Relaxed surfaces of SiNa2P3Rb3 (Ibam)

Miller indices refer to the conventional cell with roughly a = 6.6 Å, b = 15.0 Å, c = 19.8 Å. A slab's termination, or an adsorbate's site, needn't be the most stable one. Unless it was free, the lattice is the bulk crystal's, which may come from another functional.

A (010) slab (16 Na, 24 P, 24 Rb and 8 Si atoms), relaxed in r2SCAN:
72
Lattice="6.6688 0 0 0 19.8752 0 0 0 28.9194" pbc="T T F"
Rb 4.981 0 7.861
Rb 1.688 9.938 7.861
Rb 1.695 3.259 8.158
Rb 4.974 6.679 8.158
Rb 4.974 13.197 8.158
Rb 1.695 16.616 8.158
P 5.279 2.956 9.382
P 1.39 6.981 9.382
P 1.39 12.894 9.382
P 5.279 16.919 9.382
P 1.18 0 9.504
P 5.488 9.938 9.504
Na 3.332 1.511 10.686
Si 6.661 1.656 10.701
Na 0 4.969 10.73
Na 3.334 4.969 10.714
Si 0.008 8.282 10.701
Na 3.337 8.427 10.686
Na 3.337 11.448 10.686
Si 0.008 11.593 10.701
Na 0 14.906 10.73
Na 3.334 14.906 10.714
Si 6.661 18.22 10.701
Na 3.332 18.364 10.686
P 5.488 0 11.897
P 1.181 9.938 11.897
P 1.384 2.952 12.033
P 5.285 6.986 12.033
P 5.285 12.889 12.033
P 1.384 16.923 12.033
Rb 4.904 3.235 13.29
Rb 1.765 6.703 13.29
Rb 1.765 13.172 13.29
Rb 4.904 16.641 13.29
Rb 1.806 0 13.447
Rb 4.863 9.938 13.447
Rb 5.14 0 15.473
Rb 1.529 9.938 15.473
Rb 1.569 3.235 15.629
Rb 5.099 6.703 15.629
Rb 5.099 13.172 15.629
Rb 1.569 16.641 15.629
P 4.718 2.952 16.887
P 1.95 6.986 16.887
P 1.95 12.889 16.887
P 4.718 16.923 16.887
P 2.153 0 17.023
P 4.515 9.938 17.023
Na 6.667 1.511 18.233
Si 3.326 1.656 18.219
Na 0 4.969 18.205
Na 3.334 4.969 18.189
Si 3.342 8.282 18.219
Na 0.002 8.427 18.233
Na 0.002 11.448 18.233
Si 3.342 11.593 18.219
Na 0 14.906 18.205
Na 3.334 14.906 18.189
Si 3.326 18.22 18.219
Na 6.667 18.364 18.233
P 4.515 0 19.415
P 2.154 9.938 19.415
P 1.944 2.956 19.538
P 4.724 6.981 19.538
P 4.724 12.894 19.538
P 1.944 16.919 19.538
Rb 5.029 3.259 20.761
Rb 1.639 6.679 20.761
Rb 1.639 13.197 20.761
Rb 5.029 16.616 20.761
Rb 1.647 0 21.059
Rb 5.022 9.938 21.059

A (031) slab (24 Na, 36 P, 36 Rb and 12 Si atoms), relaxed in r2SCAN with the first 76 atoms held:
108
Lattice="6.6688 0 0 3.3344 30.7452 0 0 0 34.6535" pbc="T T F"
P 5.484 15.309 12.405
Na 3.334 20.417 12.469
Na 6.669 20.417 12.469
P 5.484 25.525 12.533
Rb 5.097 1.61 12.808
Rb 4.906 11.817 12.972
P 8.046 28.43 13.109
P 8.046 18.14 13.275
Si 6.669 23.627 13.278
Na 3.334 23.752 13.31
Rb 1.537 4.799 13.443
Rb 1.798 14.926 13.924
P 1.957 1.586 14.092
Na 3.334 26.719 14.057
Si 6.669 26.844 14.089
P 5.292 22.04 14.258
Rb 5.097 7.908 14.395
Rb 4.906 18.115 14.559
P 7.853 24.946 14.834
Na 3.334 30.054 14.898
Na 6.669 30.054 14.898
P 4.519 4.416 14.962
Rb 1.572 11.246 15.237
Rb 8.431 21.453 15.401
P 1.957 7.321 15.537
Si 3.334 2.518 15.707
Na 6.669 2.643 15.738
P 5.292 27.776 15.704
Rb 5.132 14.435 15.872
Rb 4.871 24.563 16.353
Na 6.669 5.61 16.486
Si 3.334 5.735 16.518
P 4.711 11.222 16.521
P 4.711 0.931 16.687
Rb 8.241 17.545 16.824
Rb 8.431 27.752 16.988
P 2.15 3.837 17.262
Na 3.334 8.945 17.327
Na 6.669 8.945 17.327
P 2.15 14.052 17.391
Rb 5.097 20.883 17.665
Rb 1.572 0.344 17.83
P 4.711 16.958 17.966
P 4.711 6.667 18.133
Si 3.334 12.154 18.136
Na 6.669 12.279 18.167
Rb 8.205 24.072 18.301
Rb 5.132 3.454 18.781
Na 6.669 15.246 18.915
Si 3.334 15.371 18.947
P 8.626 20.858 18.949
P 1.957 10.568 19.116
Rb 5.097 27.181 19.253
Rb 1.572 6.643 19.417
P 4.519 13.473 19.691
Na 3.334 18.581 19.756
Na 6.669 18.581 19.756
P 4.519 23.689 19.82
Rb 8.241 30.519 20.094
Rb 5.097 9.981 20.258
P 8.626 26.594 20.395
P 1.957 16.303 20.562
Si 3.334 21.79 20.565
Na 6.669 21.916 20.596
Rb 1.798 2.963 20.73
Rb 1.537 13.09 21.21
Na 6.669 24.882 21.344
Si 3.334 25.008 21.376
P 4.711 30.494 21.378
P 4.711 20.204 21.545
Rb 4.906 6.072 21.682
Rb 5.097 16.279 21.846
P 8.818 23.109 22.12
P 5.484 2.58 22.249
Na 3.334 28.217 22.184
Na 6.669 28.217 22.184
Rb 1.647 13.621 7.776
Rb 4.979 16.424 8.462
P 5.3 13.136 9.175
Rb 8.335 19.527 9.593
Na 6.657 10.796 9.83
Na 3.307 11.166 9.904
P 7.835 15.965 10.073
Rb 4.961 22.798 10.422
P 5.268 18.807 10.7
Si 6.645 14.064 10.797
Na 3.333 14.213 10.842
Rb 8.353 25.944 10.937
Na 3.324 17.111 11.61
P 8.008 12.417 11.651
Si 6.652 17.245 11.666
P 8.057 22.681 11.664
Rb 4.98 29.073 12.007
P 1.33 5.479 22.727
Rb 8.307 19.637 22.671
Si 6.671 0.69 22.986
Na 3.361 0.827 23.023
P 4.719 25.935 22.971
Si 6.757 3.86 23.716
Rb 5.019 22.711 23.726
Na 3.396 3.85 23.802
P 8.633 29.869 23.993
Rb 8.317 25.959 24.26
P 1.245 1.998 24.496
Rb 5.062 29.352 25.118
P 5.563 5.035 25.196
Rb 2.011 6.106 25.901
Rb 5.066 1.799 26.123
